Relaxed structures from a DFT study of interstitial H near the interface of pseudomorphic Si0.5Ge0.5 on Si(001)

They can include metastable forms and reference structures, such as a clean host or a free molecule. Learned potentials proposed many of the starting structures, and made any amorphous part.

A periodic cell (Ge60HSi180, charge +1), relaxed in HSE06:
241
Lattice="12.174 0 0 0 12.174 0 0 0 33.1968" pbc="T T T"
Ge 7.905 0.596 0.692
Si 11.589 1.818 0.676
Si 3.042 3.022 0.733
Si 6.669 4.267 0.672
Ge 10.342 5.471 0.668
Ge 1.831 6.669 0.718
Si 5.462 7.969 0.689
Ge 9.113 9.164 0.704
Ge 0.625 10.31 0.702
Si 4.265 11.574 0.728
Ge 6.073 6.113 2.05
Ge 0.025 0.022 2.112
Si 3.652 1.209 2.111
Ge 7.247 2.454 2.108
Ge 10.996 3.629 2.099
Si 2.412 4.815 2.111
Ge 9.787 7.319 2.129
Si 1.228 8.497 2.124
Si 4.893 9.766 2.095
Si 8.477 10.963 2.127
Si 1.864 0.618 3.511
Si 5.442 1.792 3.515
Ge 9.125 3.043 3.519
Si 0.626 4.259 3.518
Ge 4.228 5.477 3.495
Ge 7.899 6.731 3.522
Si 11.638 7.88 3.516
Ge 3.057 9.153 3.506
Si 6.68 10.366 3.508
Ge 10.316 11.559 3.506
Si 6.081 0.001 4.894
Ge 1.224 2.43 4.94
Ge 4.862 3.621 4.938
Si 0.026 6.066 4.883
Si 3.647 7.308 4.894
Si 7.287 8.566 4.888
Ge 10.995 9.702 4.901
Si 2.47 11.01 4.898
Ge 9.724 1.214 4.989
Ge 8.495 4.875 4.961
Si 7.847 0.62 6.322
Si 6.685 4.22 6.349
Ge 10.395 5.48 6.34
Ge 1.845 6.663 6.305
Ge 5.478 7.903 6.279
Ge 9.123 9.091 6.315
Ge 0.648 10.428 6.325
Si 4.269 11.602 6.268
Si 11.577 1.817 6.371
Si 3.038 3.061 6.359
Ge 3.662 1.22 7.734
Si 7.261 2.416 7.709
Si 10.996 3.629 7.717
Si 2.469 4.855 7.74
Ge 6.083 6.054 7.746
Si 9.721 7.28 7.75
Ge 1.207 8.531 7.724
Ge 4.86 9.78 7.684
Ge 8.555 10.991 7.713
Si 0.013 0.044 7.778
Si 1.826 0.625 9.149
Si 5.486 1.871 9.138
Ge 9.13 3.019 9.064
Ge 0.635 4.243 9.146
Si 4.248 5.446 9.145
Si 7.923 6.697 9.115
Ge 6.705 10.371 9.138
Si 10.387 11.55 9.129
Ge 11.529 7.911 9.166
Ge 3.047 9.152 9.16
Ge 9.744 1.186 10.534
Si 4.834 3.643 10.528
Ge 8.516 4.871 10.506
Si 0.049 6.089 10.543
Si 10.917 9.757 10.543
Si 2.423 11.001 10.511
Ge 6.112 0.066 10.563
Si 1.278 2.422 10.559
Ge 3.666 7.268 10.574
Ge 7.316 8.501 10.556
Ge 11.612 1.809 11.948
Ge 6.665 4.227 11.946
Ge 10.377 5.519 11.915
Ge 0.612 10.35 11.898
Ge 4.223 11.608 11.941
Si 7.943 0.624 11.99
Si 3.057 3.053 11.953
Si 1.827 6.639 11.96
Si 5.497 7.885 11.962
Si 9.126 9.189 11.951
Si 3.658 1.263 13.343
Ge 1.223 8.486 13.333
Ge 4.89 9.73 13.332
Si 8.555 10.991 13.343
Si 0.036 12.146 13.335
Si 7.328 2.417 13.359
Ge 10.992 3.684 13.368
Si 2.443 4.853 13.355
Ge 6.058 6.079 13.409
Ge 9.692 7.348 13.361
Ge 1.843 0.615 14.738
Si 9.095 3.145 14.713
Si 10.415 11.505 14.681
Ge 5.483 1.846 14.777
Si 0.648 4.291 14.756
Si 4.214 5.458 14.793
Si 7.906 6.668 14.787
Ge 11.541 7.955 14.8
Ge 3.068 9.073 14.79
Ge 6.741 10.37 14.77
Ge 10.075 1.347 15.9
Ge 1.266 2.486 16.179
Si 4.868 3.682 16.178
Si 8.519 4.882 16.181
Ge 0.015 6.079 16.195
Si 3.651 7.249 16.201
Ge 7.304 8.487 16.198
Si 10.938 9.787 16.202
Ge 2.419 10.938 16.198
Si 6.003 12.152 16.178
H 8.822 0.733 16.821
Si 6.687 4.281 17.535
Si 11.634 1.864 17.619
Si 3.098 3.067 17.587
Si 10.327 5.47 17.564
Si 1.847 6.698 17.592
Si 5.445 7.888 17.576
Si 9.139 9.137 17.572
Si 0.572 10.346 17.581
Si 4.241 11.553 17.597
Si 7.612 0.507 17.779
Si 3.648 1.221 18.94
Si 10.934 3.67 18.946
Si 2.441 4.872 18.948
Si 6.082 6.081 18.937
Si 9.742 7.305 18.928
Si 1.204 8.521 18.936
Si 4.852 9.718 18.938
Si 12.162 12.166 18.943
Si 7.264 2.49 18.966
Si 8.495 10.893 19.003
Si 1.816 0.613 20.299
Si 5.451 1.831 20.324
Si 9.122 3.039 20.308
Si 0.603 4.262 20.296
Si 4.261 5.476 20.307
Si 7.91 6.696 20.288
Si 11.561 7.904 20.297
Si 3.025 9.132 20.299
Si 6.656 10.308 20.337
Si 10.334 11.574 20.31
Si 9.723 1.216 21.671
Si 1.204 2.436 21.657
Si 4.854 3.659 21.679
Si 8.514 4.873 21.656
Si 12.169 6.084 21.66
Si 3.643 7.305 21.657
Si 7.293 8.494 21.68
Si 10.947 9.733 21.653
Si 2.424 10.959 21.657
Si 6.076 12.168 21.665
Si 7.9 0.602 23.024
Si 11.556 1.827 23.019
Si 3.025 3.043 23.023
Si 6.691 4.261 23.021
Si 10.341 5.475 23.016
Si 1.82 6.694 23.017
Si 5.462 7.901 23.028
Si 9.125 9.126 23.019
Si 0.597 10.348 23.014
Si 4.247 11.566 23.02
Si 3.64 1.218 24.376
Si 7.297 2.433 24.378
Si 10.948 3.652 24.378
Si 2.423 4.87 24.379
Si 6.077 6.08 24.385
Si 9.734 7.3 24.376
Si 1.208 8.521 24.372
Si 4.861 9.737 24.374
Si 8.514 10.95 24.378
Si 12.163 12.172 24.375
Si 1.815 0.61 25.731
Si 5.469 1.824 25.731
Si 9.124 3.039 25.735
Si 0.598 4.264 25.736
Si 4.251 5.47 25.737
Si 7.908 6.692 25.735
Si 11.559 7.913 25.734
Si 3.034 9.13 25.728
Si 6.686 10.343 25.732
Si 10.339 11.563 25.735
Si 9.733 1.215 27.095
Si 1.211 2.438 27.09
Si 4.864 3.646 27.093
Si 8.516 4.864 27.093
Si 12.166 6.089 27.095
Si 3.642 7.302 27.085
Si 7.297 8.518 27.09
Si 10.949 9.739 27.093
Si 2.428 10.957 27.084
Si 6.079 12.171 27.086
Si 7.902 0.606 28.446
Si 11.563 1.826 28.448
Si 3.038 3.043 28.448
Si 1.821 6.699 28.45
Si 5.469 7.904 28.44
Si 9.12 9.131 28.45
Si 0.606 10.351 28.443
Si 4.253 11.564 28.442
Si 6.691 4.253 28.451
Si 10.341 5.476 28.451
Si 0.008 0.003 29.805
Si 3.646 1.216 29.803
Si 7.295 2.426 29.811
Si 10.956 3.65 29.808
Si 2.436 4.873 29.805
Si 6.075 6.08 29.802
Si 9.725 7.302 29.805
Si 1.214 8.531 29.803
Si 4.863 9.733 29.79
Si 8.514 10.96 29.807
Si 11.557 7.918 31.148
Si 1.834 0.604 31.174
Si 5.461 1.826 31.169
Si 9.127 3.035 31.16
Si 0.617 4.253 31.159
Si 4.257 5.479 31.174
Si 7.894 6.695 31.161
Si 3.046 9.133 31.159
Si 6.679 10.347 31.153
Si 10.352 11.572 31.151
Si 9.766 1.22 32.519
Si 1.236 2.434 32.533
Si 4.843 3.646 32.538
Si 8.482 4.853 32.503
Si 0.004 6.09 32.485
Si 3.667 7.319 32.522
Si 7.275 8.523 32.512
Si 10.953 9.746 32.497
Si 2.472 10.957 32.53
Si 6.052 12.163 32.514

A periodic cell (Ge60HSi180, net moment 1 μB), relaxed in HSE06:
241
Lattice="12.174 0 0 0 12.174 0 0 0 33.1968" pbc="T T T"
Ge 7.907 0.596 0.692
Si 11.59 1.817 0.676
Si 3.044 3.021 0.733
Si 6.672 4.266 0.672
Ge 10.344 5.471 0.669
Ge 1.833 6.669 0.718
Si 5.463 7.968 0.688
Ge 9.114 9.164 0.703
Ge 0.626 10.31 0.702
Si 4.267 11.573 0.728
Ge 6.071 6.112 2.05
Ge 0.024 0.022 2.112
Si 3.652 1.208 2.111
Ge 7.246 2.454 2.109
Ge 10.995 3.628 2.1
Si 2.411 4.815 2.112
Ge 9.785 7.319 2.13
Si 1.227 8.497 2.124
Si 4.892 9.766 2.095
Si 8.476 10.963 2.127
Si 1.862 0.621 3.512
Si 5.44 1.794 3.517
Ge 9.123 3.047 3.521
Si 0.624 4.261 3.519
Ge 4.226 5.479 3.497
Ge 7.894 6.736 3.524
Si 11.635 7.883 3.517
Ge 3.055 9.156 3.506
Si 6.678 10.369 3.509
Ge 10.313 11.561 3.507
Si 6.076 0.003 4.897
Ge 1.22 2.433 4.941
Ge 4.857 3.623 4.941
Si 0.02 6.069 4.883
Si 3.643 7.311 4.896
Si 7.28 8.571 4.891
Ge 10.991 9.706 4.902
Si 2.466 11.014 4.9
Ge 9.719 1.217 4.991
Ge 8.489 4.88 4.961
Si 7.84 0.626 6.325
Ge 10.387 5.488 6.339
Ge 1.839 6.668 6.306
Ge 5.468 7.913 6.284
Ge 9.116 9.099 6.316
Ge 0.642 10.434 6.326
Si 4.262 11.607 6.272
Si 11.57 1.824 6.372
Si 3.031 3.064 6.362
Si 6.679 4.226 6.351
Ge 3.652 1.224 7.739
Si 7.254 2.423 7.712
Si 10.982 3.637 7.714
Si 2.457 4.859 7.741
Ge 6.075 6.061 7.746
Ge 1.2 8.537 7.725
Ge 4.846 9.788 7.695
Ge 8.545 10.998 7.718
Si 0.003 0.05 7.78
Si 9.714 7.29 7.751
Si 5.477 1.878 9.141
Ge 9.122 3.027 9.069
Ge 0.616 4.254 9.144
Si 4.238 5.455 9.144
Si 7.915 6.707 9.114
Ge 6.694 10.381 9.145
Si 10.376 11.561 9.134
Si 1.813 0.632 9.154
Ge 11.523 7.923 9.167
Ge 3.028 9.163 9.173
Ge 9.732 1.195 10.543
Si 4.825 3.654 10.527
Ge 8.51 4.885 10.505
Si 0.036 6.1 10.544
Si 10.909 9.768 10.546
Si 2.394 11.011 10.529
Ge 6.101 0.076 10.57
Si 1.249 2.432 10.555
Ge 3.656 7.274 10.577
Ge 7.309 8.509 10.558
Si 3.029 3.074 11.932
Ge 6.66 4.238 11.942
Ge 10.371 5.525 11.92
Ge 0.578 10.379 11.931
Ge 4.206 11.617 11.943
Si 7.929 0.636 12
Ge 11.597 1.819 11.965
Si 1.816 6.65 11.961
Si 5.488 7.895 11.964
Si 9.119 9.2 11.95
Si 3.608 1.285 13.315
Ge 1.213 8.497 13.334
Ge 4.883 9.74 13.335
Si 8.554 10.997 13.345
Si 7.327 2.441 13.364
Ge 10.963 3.693 13.377
Si 2.428 4.861 13.356
Ge 6.054 6.089 13.411
Ge 9.688 7.361 13.359
Si 12.148 12.163 13.386
Ge 1.819 0.626 14.74
Ge 5.436 1.875 14.722
Si 9.104 3.113 14.738
Si 0.634 4.284 14.754
Si 4.205 5.466 14.789
Si 7.906 6.682 14.789
Ge 11.539 7.957 14.803
Ge 3.06 9.086 14.79
Ge 6.735 10.396 14.763
Si 10.344 11.56 14.753
Si 6.01 0.045 16.121
Ge 9.761 1.279 16.094
Ge 1.213 2.474 16.192
Si 4.855 3.688 16.171
Si 8.514 4.881 16.163
Ge 0.011 6.073 16.195
Si 3.65 7.26 16.197
Ge 7.309 8.511 16.195
Si 10.946 9.797 16.194
Ge 2.443 10.959 16.201
Si 7.77 0.937 17.316
Si 6.674 4.324 17.528
Si 11.556 1.819 17.585
Si 3.074 3.065 17.57
Si 10.333 5.422 17.559
Si 1.849 6.696 17.588
Si 5.445 7.914 17.567
Si 9.189 9.054 17.566
Si 0.588 10.345 17.576
Si 4.286 11.588 17.582
H 8.191 11.858 18.238
Si 3.657 1.232 18.929
Si 7.267 2.533 18.922
Si 10.953 3.629 18.939
Si 2.446 4.87 18.941
Si 6.078 6.114 18.929
Si 9.767 7.246 18.927
Si 1.219 8.519 18.932
Si 4.869 9.744 18.921
Si 0.001 12.167 18.931
Si 8.646 10.604 19.198
Si 1.831 0.606 20.286
Si 5.481 1.827 20.288
Si 9.125 3.031 20.288
Si 0.612 4.25 20.287
Si 4.27 5.476 20.299
Si 7.92 6.687 20.284
Si 11.577 7.891 20.294
Si 3.047 9.134 20.289
Si 6.664 10.281 20.354
Si 10.413 11.542 20.363
Si 1.218 2.426 21.647
Si 8.521 4.859 21.647
Si 6.098 12.171 21.645
Si 9.732 1.21 21.657
Si 4.876 3.647 21.657
Si 0.011 6.071 21.655
Si 3.657 7.302 21.651
Si 7.302 8.474 21.69
Si 10.992 9.704 21.686
Si 2.442 10.953 21.652
Si 7.916 0.592 23.017
Si 11.567 1.817 23.008
Si 3.046 3.033 23.008
Si 6.701 4.248 23.015
Si 10.351 5.467 23.006
Si 1.836 6.685 23.012
Si 5.473 7.879 23.038
Si 9.139 9.113 23.019
Si 0.638 10.326 23.035
Si 4.271 11.558 23.005
Si 3.657 1.208 24.365
Si 7.309 2.422 24.371
Si 10.96 3.643 24.369
Si 2.441 4.857 24.369
Si 6.086 6.059 24.39
Si 9.746 7.288 24.376
Si 1.238 8.503 24.386
Si 4.877 9.729 24.367
Si 8.528 10.94 24.375
Si 0.004 12.164 24.368
Si 1.83 0.603 25.723
Si 5.482 1.815 25.726
Si 9.136 3.031 25.729
Si 0.612 4.255 25.726
Si 4.261 5.455 25.74
Si 7.919 6.68 25.733
Si 11.572 7.903 25.733
Si 3.059 9.119 25.735
Si 6.699 10.334 25.728
Si 10.352 11.556 25.729
Si 9.744 1.207 27.09
Si 1.223 2.43 27.084
Si 4.873 3.633 27.094
Si 8.527 4.854 27.091
Si 0.005 6.079 27.091
Si 3.659 7.29 27.089
Si 7.308 8.508 27.087
Si 10.96 9.731 27.088
Si 2.439 10.951 27.08
Si 6.089 12.162 27.082
Si 7.912 0.6 28.442
Si 11.573 1.82 28.444
Si 3.046 3.035 28.448
Si 6.7 4.245 28.45
Si 10.352 5.468 28.448
Si 1.831 6.693 28.448
Si 5.482 7.896 28.443
Si 9.13 9.124 28.446
Si 0.616 10.346 28.439
Si 4.262 11.558 28.44
Si 3.652 1.208 29.802
Si 7.302 2.418 29.81
Si 10.964 3.643 29.806
Si 2.444 4.867 29.803
Si 6.085 6.072 29.803
Si 9.733 7.295 29.801
Si 1.222 8.526 29.8
Si 4.871 9.727 29.788
Si 8.521 10.954 29.804
Si 0.015 12.171 29.802
Si 11.563 7.915 31.145
Si 10.357 11.569 31.148
Si 1.838 0.6 31.173
Si 5.466 1.822 31.168
Si 9.134 3.031 31.158
Si 0.623 4.249 31.158
Si 4.263 5.475 31.173
Si 7.902 6.69 31.16
Si 3.052 9.13 31.157
Si 6.685 10.344 31.151
Si 9.769 1.216 32.518
Si 1.239 2.431 32.532
Si 4.846 3.643 32.538
Si 8.487 4.849 32.503
Si 0.008 6.088 32.484
Si 3.67 7.316 32.52
Si 7.278 8.52 32.51
Si 10.956 9.743 32.495
Si 2.475 10.953 32.529
Si 6.056 12.159 32.513

A periodic cell (Ge60HSi180, net moment 1 μB), relaxed in HSE06:
241
Lattice="12.174 0 0 0 12.174 0 0 0 33.1968" pbc="T T T"
Ge 7.905 0.596 0.692
Si 11.589 1.818 0.677
Si 3.042 3.022 0.733
Si 6.67 4.266 0.672
Ge 10.342 5.47 0.668
Ge 1.831 6.669 0.718
Si 5.461 7.969 0.689
Ge 9.113 9.163 0.704
Ge 0.625 10.31 0.703
Si 4.266 11.573 0.728
Ge 0.026 0.022 2.113
Si 3.654 1.21 2.111
Ge 7.249 2.455 2.108
Ge 10.997 3.629 2.1
Si 2.413 4.815 2.112
Ge 6.074 6.113 2.05
Ge 9.789 7.318 2.129
Si 1.229 8.497 2.125
Si 4.894 9.766 2.096
Si 8.479 10.963 2.127
Si 1.867 0.62 3.511
Si 5.445 1.792 3.515
Ge 9.127 3.043 3.521
Si 0.628 4.259 3.519
Ge 4.231 5.477 3.496
Ge 7.901 6.731 3.523
Si 11.64 7.88 3.518
Ge 3.059 9.153 3.506
Si 6.683 10.366 3.509
Ge 10.318 11.559 3.507
Si 6.085 0.001 4.895
Ge 1.228 2.431 4.941
Ge 4.866 3.621 4.939
Si 0.029 6.067 4.885
Si 3.651 7.308 4.895
Si 7.292 8.566 4.888
Ge 10.999 9.703 4.903
Si 2.475 11.012 4.898
Ge 9.727 1.214 4.992
Ge 8.499 4.876 4.963
Si 7.851 0.62 6.325
Ge 10.4 5.48 6.343
Ge 1.85 6.664 6.307
Ge 5.483 7.903 6.279
Ge 9.126 9.092 6.317
Ge 0.654 10.431 6.324
Si 4.274 11.602 6.27
Si 11.581 1.818 6.373
Si 3.043 3.061 6.36
Si 6.689 4.22 6.351
Ge 3.668 1.221 7.737
Si 7.267 2.417 7.712
Si 11 3.63 7.72
Si 2.473 4.854 7.742
Ge 6.088 6.054 7.748
Ge 1.216 8.536 7.723
Ge 4.869 9.78 7.684
Ge 8.56 10.992 7.717
Si 0.018 0.045 7.781
Si 9.726 7.282 7.752
Si 5.492 1.87 9.142
Ge 9.136 3.02 9.069
Ge 0.64 4.242 9.149
Si 4.253 5.445 9.148
Si 7.927 6.698 9.117
Ge 6.71 10.373 9.143
Si 10.393 11.552 9.133
Si 1.833 0.626 9.152
Ge 11.539 7.918 9.162
Ge 3.058 9.151 9.16
Ge 9.751 1.188 10.54
Si 4.841 3.643 10.532
Ge 8.523 4.875 10.508
Si 0.059 6.097 10.535
Si 10.926 9.759 10.544
Si 2.434 10.999 10.508
Ge 6.12 0.068 10.57
Si 1.282 2.42 10.563
Ge 3.673 7.268 10.576
Ge 7.324 8.502 10.559
Ge 10.392 5.526 11.907
Ge 0.624 10.356 11.895
Ge 4.229 11.608 11.947
Si 7.95 0.626 11.999
Ge 11.619 1.81 11.957
Si 3.063 3.051 11.957
Ge 6.675 4.224 11.951
Si 1.833 6.64 11.96
Si 5.503 7.887 11.967
Si 9.134 9.191 11.953
Ge 1.226 8.487 13.332
Ge 4.896 9.731 13.34
Si 8.563 10.989 13.348
Si 0.036 12.141 13.341
Si 3.664 1.263 13.351
Si 7.342 2.421 13.37
Ge 10.995 3.696 13.363
Si 2.448 4.853 13.358
Ge 6.065 6.079 13.412
Ge 9.697 7.348 13.36
Ge 1.843 0.616 14.743
Si 9.124 3.14 14.708
Si 10.422 11.51 14.682
Ge 5.495 1.84 14.781
Si 0.652 4.286 14.757
Si 4.22 5.455 14.795
Si 7.913 6.665 14.791
Ge 11.545 7.955 14.801
Ge 3.067 9.076 14.793
Ge 6.746 10.38 14.774
Ge 10.085 1.339 15.878
Ge 1.275 2.487 16.186
Si 4.883 3.681 16.181
Si 8.526 4.87 16.176
Ge 0.016 6.076 16.193
Si 3.653 7.247 16.201
Ge 7.305 8.488 16.198
Si 10.93 9.786 16.198
Ge 2.413 10.938 16.205
Si 6.005 12.152 16.195
H 8.794 0.868 16.877
Si 6.698 4.274 17.542
Si 11.633 1.86 17.589
Si 3.112 3.068 17.587
Si 10.327 5.465 17.563
Si 1.847 6.697 17.592
Si 5.445 7.887 17.578
Si 9.137 9.14 17.576
Si 0.559 10.346 17.579
Si 4.243 11.553 17.594
Si 7.568 0.499 17.824
Si 3.651 1.22 18.94
Si 10.93 3.654 18.936
Si 2.441 4.868 18.947
Si 6.08 6.076 18.935
Si 9.737 7.301 18.925
Si 1.2 8.522 18.933
Si 4.853 9.72 18.937
Si 12.152 12.173 18.934
Si 7.236 2.479 18.983
Si 8.481 10.893 19.003
Si 1.81 0.613 20.289
Si 5.437 1.839 20.337
Si 9.112 3.036 20.299
Si 0.596 4.257 20.288
Si 4.257 5.475 20.309
Si 7.906 6.694 20.288
Si 11.556 7.902 20.294
Si 3.023 9.131 20.295
Si 6.657 10.303 20.336
Si 10.327 11.571 20.3
Si 10.941 9.734 21.648
Si 9.715 1.214 21.663
Si 1.197 2.433 21.652
Si 4.835 3.66 21.692
Si 8.507 4.868 21.652
Si 12.163 6.079 21.654
Si 3.639 7.304 21.656
Si 7.282 8.489 21.684
Si 2.42 10.96 21.651
Si 6.07 12.166 21.66
Si 7.893 0.6 23.021
Si 11.547 1.825 23.013
Si 3.009 3.046 23.031
Si 6.682 4.259 23.021
Si 10.334 5.473 23.012
Si 1.813 6.691 23.014
Si 5.455 7.895 23.033
Si 9.118 9.123 23.016
Si 0.592 10.347 23.008
Si 4.243 11.565 23.016
Si 3.634 1.216 24.374
Si 7.292 2.43 24.374
Si 10.942 3.65 24.374
Si 2.411 4.871 24.384
Si 6.07 6.075 24.387
Si 9.73 7.299 24.373
Si 1.202 8.521 24.367
Si 4.855 9.736 24.372
Si 8.509 10.949 24.374
Si 12.157 12.172 24.37
Si 1.81 0.608 25.729
Si 5.464 1.823 25.728
Si 9.118 3.038 25.732
Si 0.588 4.264 25.738
Si 4.244 5.466 25.738
Si 7.903 6.69 25.733
Si 11.554 7.912 25.732
Si 3.029 9.127 25.726
Si 6.682 10.342 25.729
Si 10.334 11.562 25.731
Si 9.729 1.214 27.092
Si 1.206 2.437 27.088
Si 4.859 3.643 27.093
Si 8.512 4.863 27.091
Si 12.159 6.09 27.096
Si 3.638 7.301 27.084
Si 7.293 8.517 27.088
Si 10.945 9.738 27.09
Si 2.423 10.956 27.082
Si 6.075 12.17 27.084
Si 7.899 0.605 28.444
Si 11.559 1.825 28.447
Si 3.034 3.041 28.448
Si 6.686 4.252 28.45
Si 1.817 6.698 28.449
Si 5.465 7.904 28.439
Si 9.117 9.13 28.448
Si 0.602 10.35 28.442
Si 4.249 11.563 28.44
Si 10.335 5.476 28.451
Si 0.006 0.002 29.804
Si 3.643 1.214 29.802
Si 7.293 2.425 29.81
Si 10.954 3.649 29.807
Si 2.434 4.872 29.804
Si 6.073 6.079 29.801
Si 9.722 7.302 29.805
Si 1.212 8.53 29.802
Si 4.861 9.732 29.789
Si 8.512 10.96 29.805
Si 11.555 7.917 31.148
Si 1.832 0.603 31.174
Si 5.459 1.825 31.168
Si 9.126 3.034 31.159
Si 0.615 4.252 31.159
Si 4.255 5.478 31.173
Si 7.891 6.694 31.16
Si 3.044 9.132 31.158
Si 6.678 10.347 31.152
Si 10.35 11.572 31.15
Si 9.766 1.22 32.518
Si 1.235 2.433 32.533
Si 4.842 3.646 32.538
Si 8.482 4.853 32.503
Si 0.004 6.09 32.485
Si 3.666 7.319 32.521
Si 7.274 8.523 32.512
Si 10.952 9.746 32.497
Si 2.472 10.956 32.53
Si 6.052 12.163 32.513
